Relaxed structures: PtAl with Ga on 2 of 12 Al sites

The cell and atoms relaxed within their starting symmetry. The learned potential PET-MAD chose the sites of any additives.

The crystal (Al10Ga2Pt12), relaxed in r2SCAN:
24
Lattice="6.906 -0.0005 0 -3.4535 5.9843 -0.0009 0 -0.0012 8.4609" pbc="T T T"
Al 2.803 2.374 0.439
Al -1.731 4.235 0.433
Al 2.378 5.356 0.431
Pt -0.011 5.983 1.291
Al 0.007 1.999 1.503
Pt 4.527 2.62 2.365
Pt 1.719 3.75 2.372
Pt -2.778 5.608 2.367
Ga 5.173 0.257 3.258
Al 2.371 1.376 3.252
Al -0.647 4.364 3.256
Pt 0.007 2.001 4.14
Ga 3.458 3.983 4.314
Pt 4.114 1.601 5.225
Pt 1.044 4.591 5.224
Pt -1.718 5.763 5.205
Al 6.255 0.374 6.09
Al 1.725 2.237 6.088
Al -1.077 3.363 6.089
Pt 3.454 3.986 6.949
Al -0.001 5.981 7.142
Pt 1.068 0.617 8.025
Pt 5.18 1.749 8.034
Pt 0.655 3.607 8.028
